Relaxed surfaces of Ba3Pt2O7 (Cc)

Miller indices refer to the conventional cell with roughly a = 10.3 Å, b = 17.7 Å, c = 8.9 Å, beta = 90.5°. A slab's termination, or an adsorbate's site, needn't be the most stable one. Unless it was free, the lattice is the bulk crystal's, which may come from another functional.

A (10-1) slab (48 Ba, 112 O and 32 Pt atoms, net moment 23.3 μB), relaxed in r2SCAN with the first 80 atoms held:
192
Lattice="13.3247 0 0 0 17.544 0 0 0 29.4981" pbc="T T F"
O 11.731 10.458 12.484
O 11.699 13.008 12.49
O 5.037 13.308 12.49
O 5.069 15.858 12.484
O 0.194 0.112 12.874
O 6.857 8.66 12.874
Ba 7.128 0.212 12.952
Ba 0.177 2.937 12.977
Ba 6.839 5.835 12.977
Ba 0.466 8.56 12.952
Ba 6.97 11.424 13.009
Ba 0.307 14.892 13.009
Pt 4.599 2.868 13.087
O 6.75 2.984 13.077
O 0.087 5.788 13.077
Pt 11.261 5.904 13.087
Pt 11.562 0.241 13.424
Pt 4.9 8.531 13.424
O 2.67 2.749 13.513
O 9.333 6.023 13.513
Ba 9.575 2.975 13.564
Ba 2.912 5.797 13.564
Ba 9.483 8.83 13.55
Ba 2.764 11.775 13.558
Ba 9.427 14.54 13.558
Ba 2.821 17.486 13.55
O 9.62 11.723 13.727
Pt 12.682 11.702 13.715
O 2.958 14.593 13.727
Pt 6.019 14.614 13.715
O 9.593 0.328 13.799
O 2.931 8.444 13.799
O 4.813 10.309 14.091
O 11.475 16.007 14.091
O 5.079 1.563 14.562
O 4.951 4.164 14.608
O 11.613 4.608 14.608
O 11.742 7.209 14.562
O 11.808 1.644 14.698
O 5.146 7.128 14.698
O 0.433 10.408 14.859
O 0.348 12.939 14.936
O 7.01 13.377 14.936
O 7.096 15.908 14.859
Pt 6.448 2.936 15.208
Pt 13.11 5.836 15.208
O 7.554 10.357 15.399
O 0.891 15.959 15.399
O 7.889 1.686 15.815
O 7.857 4.236 15.821
O 1.194 4.536 15.821
O 1.226 7.086 15.815
O 9.676 8.884 16.204
O 3.014 17.432 16.204
Ba 3.127 2.652 16.339
Ba 9.789 6.12 16.339
Ba 3.285 8.984 16.282
Ba 9.659 11.709 16.308
Ba 2.996 14.607 16.308
Ba 9.948 17.332 16.282
Pt 0.756 11.64 16.417
O 2.907 11.756 16.407
O 9.569 14.56 16.407
Pt 7.419 14.676 16.417
Pt 7.72 9.013 16.754
O 12.153 11.521 16.843
O 5.49 14.795 16.843
Pt 1.058 17.303 16.754
Ba 5.641 0.058 16.881
Ba 12.247 3.003 16.889
Ba 5.584 5.769 16.889
Ba 12.303 8.714 16.881
Ba 5.732 11.747 16.895
Ba 12.394 14.569 16.895
Pt 8.839 2.93 17.046
Pt 2.177 5.842 17.046
O 5.778 2.951 17.058
O 12.44 5.821 17.058
O 5.751 9.1 17.13
O 12.413 17.216 17.13
O 13.162 1.496 8.612
O 6.499 7.276 8.612
O 1.742 10.636 8.814
O 8.404 15.68 8.814
O 2.79 1.78 8.853
O 9.452 6.992 8.853
Pt 1.062 2.737 9.238
Pt 7.725 6.035 9.238
O 2.195 4.37 9.458
O 8.857 4.402 9.458
Ba 3.819 11.865 9.52
Ba 10.481 14.451 9.52
O 6.475 11.727 9.606
Pt 8.431 11.676 9.605
Pt 1.769 14.64 9.605
O 13.137 14.589 9.606
Ba 10.802 2.423 9.666
Ba 4.14 6.349 9.666
Ba 10.81 9.092 9.684
Ba 4.148 17.224 9.684
O 3.939 9.204 9.818
O 10.589 11.722 9.799
O 3.926 14.594 9.799
O 10.601 17.112 9.818
Pt 1.982 9.142 10.017
Pt 8.645 17.174 10.017
O 12.929 3.678 10.092
O 6.266 5.094 10.092
O 13.305 8.955 10.144
O 6.642 17.361 10.144
Ba 6.641 2.684 10.242
Ba 13.303 6.088 10.242
Ba 6.454 9.114 10.291
Ba 13.116 17.202 10.291
Pt 3.262 2.997 10.396
Pt 9.924 5.775 10.396
Ba 13.319 11.834 10.355
Ba 6.657 14.482 10.355
O 8.698 1.398 10.823
O 2.036 7.374 10.823
O 8.946 10.286 11.284
O 8.824 12.978 11.316
O 2.162 13.338 11.316
O 2.284 16.03 11.284
O 2.071 10.481 11.406
O 8.733 15.835 11.406
O 4.351 1.652 11.469
O 11.014 7.12 11.469
O 4.158 4.18 11.655
O 10.821 4.592 11.655
Pt 10.268 11.705 11.878
Pt 3.606 14.611 11.878
O 11.449 1.591 12.037
O 4.786 7.181 12.037
O 0.992 1.536 17.353
O 7.654 7.236 17.353
O 1.201 10.271 17.861
O 7.863 16.045 17.861
O 7.917 10.427 18.042
O 1.108 12.914 17.971
O 7.771 13.402 17.971
O 1.255 15.889 18.042
O 9.905 1.66 18.233
O 9.844 4.126 18.226
O 3.182 4.646 18.226
O 3.242 7.112 18.233
Pt 2.556 11.603 18.557
Pt 9.218 14.713 18.557
O 3.723 1.722 18.826
O 10.385 7.05 18.826
O 3.916 10.273 19.162
O 3.985 12.86 19.218
O 10.648 13.456 19.218
O 10.579 16.043 19.162
Ba 12.843 0.366 19.537
O 12.359 2.984 19.472
O 5.697 5.788 19.472
Ba 6.18 8.406 19.537
O 5.82 0.12 19.632
O 12.483 8.652 19.632
Ba 12.547 11.391 19.595
Ba 5.885 14.924 19.595
Ba 5.845 3.039 19.755
Pt 10.348 3.017 19.792
Ba 12.508 5.733 19.755
Pt 3.685 5.755 19.792
Ba 8.467 0.129 20.05
Ba 1.805 8.643 20.05
Pt 3.818 0.32 20.125
Pt 10.481 8.452 20.125
O 8.413 2.887 20.263
O 1.751 5.885 20.263
O 10.33 10.287 20.308
O 3.668 16.029 20.308
O 1.8 11.501 20.363
Pt 4.94 11.533 20.396
Ba 8.389 12.03 20.354
Ba 1.726 14.286 20.354
O 8.463 14.815 20.363
Pt 11.602 14.783 20.396
O 1.914 0.531 20.491
O 8.576 8.241 20.491
Ba 2.031 3.075 20.565
Ba 8.693 5.697 20.565
O 10.704 4.135 21.228
O 4.042 4.637 21.228
O 5.968 12.891 21.173
O 12.631 13.425 21.173
O 4.223 1.655 21.365
O 10.886 7.117 21.365
O 5.595 10.151 21.383
O 12.258 16.165 21.383

A (20-1) slab (36 Ba, 84 O and 24 Pt atoms, net moment 15.9 μB), relaxed in r2SCAN with the first 62 atoms held:
144
Lattice="13.3399 0 0 1.8035 13.2175 0 0 0 29.0784" pbc="T T F"
Ba 5.639 4.999 12.141
O 7.368 2.782 12.155
Ba 1.845 9.267 12.167
O 2.973 0.491 12.316
O 8.563 5.399 12.346
O 3.878 7.302 12.262
O 13.173 11.933 12.339
O 3.714 3.094 12.373
O 10.193 3.37 12.432
Ba 11.286 10.131 12.356
Ba 5.585 0.977 12.476
O 12.303 1.277 12.453
Ba 2.011 5.276 12.463
Pt 10.6 5.354 12.502
O 12.609 5.383 12.614
O 10.953 7.323 12.597
O 9.225 12.012 12.6
Pt 7.775 10.593 13.322
Pt 12.754 7.243 13.444
Pt 2.546 1.903 13.54
O 1.481 3.333 14.198
O 12.954 9.135 14.166
O 1.237 7.192 14.268
Ba 8.551 7.386 14.349
Ba 4.769 11.857 14.332
Ba 12.268 3.051 14.375
O 6.589 9.4 14.363
O 1.297 0.697 14.547
O 10.595 5.33 14.47
O 3.725 5.354 14.524
O 6.403 5.737 14.581
O 9.343 10.23 14.554
O 7.553 12.12 14.64
Ba 14.4 12.288 14.564
O 3.962 1.275 14.661
Ba 8.335 3.754 14.671
Ba 4.559 7.877 14.684
Pt 9.574 12.254 14.71
O 8.071 1.023 14.822
O 2.645 9.992 14.808
O 11.572 12.338 14.805
Pt 14.383 8.747 15.53
Pt 9.934 0.916 15.652
Pt 5.065 4.74 15.748
O 11.835 0.858 16.374
O 6.339 3.492 16.406
O 10.129 2.729 16.476
Ba 1.889 5.598 16.54
Ba 5.714 1.001 16.583
O 13.04 7.733 16.571
Ba 11.311 9.949 16.557
O 8.645 5.442 16.732
O 9.55 12.252 16.678
Ba 1.814 1.864 16.772
O 3.702 3.666 16.755
O 9.386 8.044 16.789
O 2.526 8.32 16.848
O 14.235 10.349 16.762
Ba 11.257 5.927 16.892
O 4.635 6.228 16.869
Ba 7.683 10.226 16.879
Pt 2.932 10.305 16.918
Ba 5.923 5.987 8.011
O 7.248 0.731 8.072
O 7.614 7.658 8.05
O 12.818 8.377 8.052
O 13.235 11.151 8.103
Ba 9.903 0.084 8.198
O 5.335 2.661 8.157
O 3.494 7.071 8.259
Ba 1.743 9.214 8.317
Ba 8.349 10.014 8.403
Pt 5.302 0.714 8.535
O 3.403 0.712 8.655
Pt 2.126 5.583 8.806
O 10.601 11.216 8.799
O 6.988 12.086 8.826
Pt 11.971 9.925 8.911
Pt 7.111 2.463 8.989
O 0.684 4.413 9.182
O 8.941 2.344 9.756
O 7.298 4.302 9.757
O 10.596 8.782 9.781
Ba 2.658 2.566 9.948
O 3.67 5.347 10.067
Ba 12.448 6.842 10.059
O 11.183 0.543 10.258
O 0.633 0.846 10.298
Ba 12.023 2.903 10.33
Ba 8.674 7.149 10.259
O 1.867 7.294 10.284
Pt 3.865 7.343 10.299
O 13.272 9.378 10.3
Ba 4.536 12.046 10.28
O 10.334 5.042 10.431
O 5.869 7.386 10.425
O 4.153 9.331 10.424
Pt 8.717 3.817 11.101
Pt 6.06 9.2 11.223
Pt 14.502 12.986 11.301
O 2.481 11.756 11.93
O 7.938 9.094 11.973
O 6.238 10.977 12.086
Ba 9.504 0.711 12.275
O 13.065 3.704 17.036
O 3.302 12.285 17.011
O 4.931 10.304 17.093
Pt 11.62 2.302 17.764
Pt 5.127 12.161 17.909
Pt 8.247 6.801 18.053
O 3.592 0.82 18.58
Ba 8.725 3.61 18.645
O 7.147 8.273 18.604
Ba 14.238 12.476 18.559
O 10.363 1.086 18.696
Ba 4.551 7.909 18.798
O 6.926 11.98 18.794
O 2.799 10.304 18.881
O 6.279 1.459 19.043
O 13.232 1.912 18.997
Ba 4.996 3.886 19.013
Ba 14.017 8.708 18.984
Ba 10.14 12.878 19.047
O 11.393 3.835 19.063
Pt 13.391 3.962 19.144
O 7.103 5.55 19.057
O 9.731 6.15 19.06
O 12.114 10.657 19.121
O 2.068 4.113 19.187
O 13.602 5.962 19.204
O 9.444 10.469 19.243
Pt 2.179 5.93 20.042
Pt 4.952 0.382 20.095
Pt 10.898 9.537 20.143
O 4.022 5.751 20.381
Ba 7.523 9.98 20.643
O 2.107 7.58 20.82
Ba 11.601 6.042 20.945
O 12.303 8.499 20.873
O 4.433 1.996 20.984
Ba 1.874 2.192 20.954
O 13.45 4.043 21.115
O 9.664 8.585 21.151
O 7.151 12.475 21.478

A (132) slab (48 Ba, 112 O and 32 Pt atoms, net moment 20.6 μB), relaxed in r2SCAN with the first 93 atoms held:
192
Lattice="13.4175 0 0 0.1629 17.597 0 0 0 30.3497" pbc="T T F"
O 0.794 2.601 12.229
O 3.723 0.086 12.437
Ba 8.097 2.675 12.504
Ba 7.941 8.739 12.542
O 10.492 14.673 12.498
Pt 5.893 17.59 12.543
Ba 1.355 5.502 12.635
O 8.151 11.468 12.636
Ba 1.243 11.684 12.556
Pt 12.502 14.713 12.606
O 1.112 14.682 12.687
O 7.909 17.444 12.697
Ba 1.006 0.016 12.811
Pt 6.251 11.622 12.784
Ba 7.868 14.514 12.874
Ba 3.982 8.76 13.038
Ba 10.73 11.723 12.987
Ba 10.533 0.02 13.104
Ba 3.946 2.845 13.115
Pt 12.564 3.067 13.056
Ba 3.944 14.736 13.076
O 10.653 3.093 13.2
Ba 10.615 5.83 13.173
O 4.553 5.865 13.404
O 11.241 8.859 13.424
Pt 6.41 5.304 13.853
Pt 13.139 8.242 13.86
O 5.574 12.951 13.963
O 6.063 1.269 14.085
O 6.019 10.095 14.111
O 12.858 13.238 14.134
O 12.501 1.409 14.237
O 12.812 15.884 14.232
O 6.098 16.231 14.201
O 8.262 4.714 14.332
O 1.563 7.525 14.342
O 12.628 4.328 14.49
O 2.098 10.254 14.496
Pt 7.513 0.003 14.721
O 2.166 1.512 14.71
O 2.392 4.3 14.706
O 8.551 7.497 14.693
Pt 0.956 14.655 14.707
O 8.792 1.489 14.901
O 2.254 16.126 14.87
O 8.753 13.43 15.076
O 2.451 13.419 15.242
O 9.139 16.364 15.305
O 10.442 11.417 15.527
O 13.372 8.902 15.735
O 6.56 5.892 15.795
Pt 1.961 8.809 15.841
Ba 4.328 11.491 15.802
Ba 4.172 17.555 15.84
O 4.219 2.687 15.934
Ba 10.728 2.904 15.854
Pt 8.57 5.933 15.904
Ba 11.003 14.318 15.933
O 10.598 5.901 15.984
O 3.977 8.663 15.995
Pt 2.319 2.841 16.082
Ba 10.654 8.832 16.108
Ba 3.936 5.733 16.172
Ba 6.798 2.942 16.285
Ba 0.213 17.576 16.336
Ba 13.43 5.956 16.374
Ba 6.764 8.836 16.401
Ba 0.177 11.662 16.413
Pt 8.795 11.883 16.353
O 6.884 11.91 16.498
Ba 6.846 14.646 16.47
O 7.309 0.079 16.722
O 0.784 14.681 16.702
Pt 2.641 14.12 17.151
Pt 9.37 17.059 17.157
O 1.642 4.17 17.261
O 2.087 1.314 17.409
O 8.926 4.457 17.432
O 2.294 10.085 17.383
O 8.88 7.103 17.53
O 2.167 7.45 17.499
O 8.732 10.225 17.534
O 4.493 13.531 17.63
O 11.212 16.341 17.64
O 11.584 1.473 17.794
O 8.859 13.145 17.788
Pt 10.442 5.874 18.005
Pt 3.744 8.82 18.019
O 11.815 10.328 18.008
O 12.041 13.117 18.004
O 4.782 16.314 17.991
O 11.74 7.345 18.168
O 5.023 10.305 18.199
O 9.692 9.605 7.829
O 9.656 1.069 8.338
O 2.678 7.576 8.304
O 3.092 13.343 8.527
O 1.122 5.274 8.848
O 3.766 16.239 8.899
O 4.883 11.377 9.003
O 10.163 13.099 8.986
O 9.937 4.476 9.116
Pt 9.665 8.389 9.165
O 11.928 2.536 9.309
O 7.762 8.185 9.313
Ba 11.961 11.352 9.257
Ba 11.844 17.532 9.327
Pt 2.75 5.991 9.373
O 4.777 5.985 9.427
O 11.724 8.605 9.419
Ba 5.344 14.122 9.382
Pt 9.955 2.615 9.454
Ba 5.099 8.742 9.451
Ba 12.003 5.734 9.56
Ba 7.511 5.51 9.672
Pt 3.177 11.789 9.677
Ba 7.596 0.206 9.803
Ba 1.173 2.776 9.771
O 1.16 11.807 9.804
O 8.085 2.856 9.869
Ba 8.037 11.409 9.884
Ba 1.267 14.51 9.901
Ba 1.123 8.91 9.98
O 8.669 15.148 10.245
O 1.775 0.266 10.266
Pt 10.25 14.189 10.545
Pt 3.677 17.06 10.526
O 9.968 1.071 10.798
O 3.143 4.499 10.865
O 9.983 7.361 10.896
O 3.121 10.172 10.896
O 3.212 7.112 10.955
O 10.066 10.232 11.001
O 12.118 13.506 10.996
O 5.509 16.266 11.061
O 3.015 13.091 11.161
O 5.831 1.44 11.261
Pt 4.713 5.846 11.424
Pt 11.449 8.825 11.413
O 6.134 10.266 11.41
O 6.397 13.046 11.361
O 12.504 16.269 11.371
O 5.998 7.315 11.6
O 12.741 10.301 11.589
O 12.518 4.611 11.747
O 6.228 4.631 11.957
O 12.938 7.544 11.958
O 4.787 4.667 18.346
O 11.904 4.573 18.503
O 5.193 7.568 18.646
O 0.243 17.368 18.91
O 6.695 2.722 18.958
O 6.834 14.708 19.035
Pt 11.525 0.009 19.128
O 9.43 0.114 19.099
Ba 0.5 2.617 19.105
Ba 6.963 11.784 19.112
O 2.764 14.625 19.138
Ba 6.95 5.44 19.228
Ba 0.237 8.83 19.162
O 0.489 11.502 19.188
Pt 4.849 14.72 19.196
Ba 6.768 17.573 19.345
Pt 11.964 11.698 19.425
Ba 13.449 14.664 19.355
Ba 9.885 2.754 19.458
Pt 4.769 3.043 19.538
Ba 3.087 11.772 19.539
Ba 9.863 8.925 19.575
Ba 2.848 17.346 19.559
Ba 3.093 5.853 19.881
Ba 9.616 14.848 19.854
O 10.408 5.718 20.013
O 3.69 8.855 20.041
O 2.795 3.246 20.133
Pt 12.406 5.538 20.182
Pt 5.712 8.633 20.224
O 4.669 1.258 20.463
O 11.273 13.034 20.506
O 11.884 1.279 20.634
O 11.838 10.185 20.627
O 5.06 13.259 20.63
O 7.339 9.236 20.741
O 11.934 16.44 20.806
O 0.532 6.173 20.871
O 5.116 15.692 20.909
O 5.099 4.314 20.993
Pt 13.125 0.13 21.615
Pt 6.35 14.385 21.672
O 1.398 0.626 22.123
O 8.049 14.465 22.181
Ba 3.511 2.394 22.295
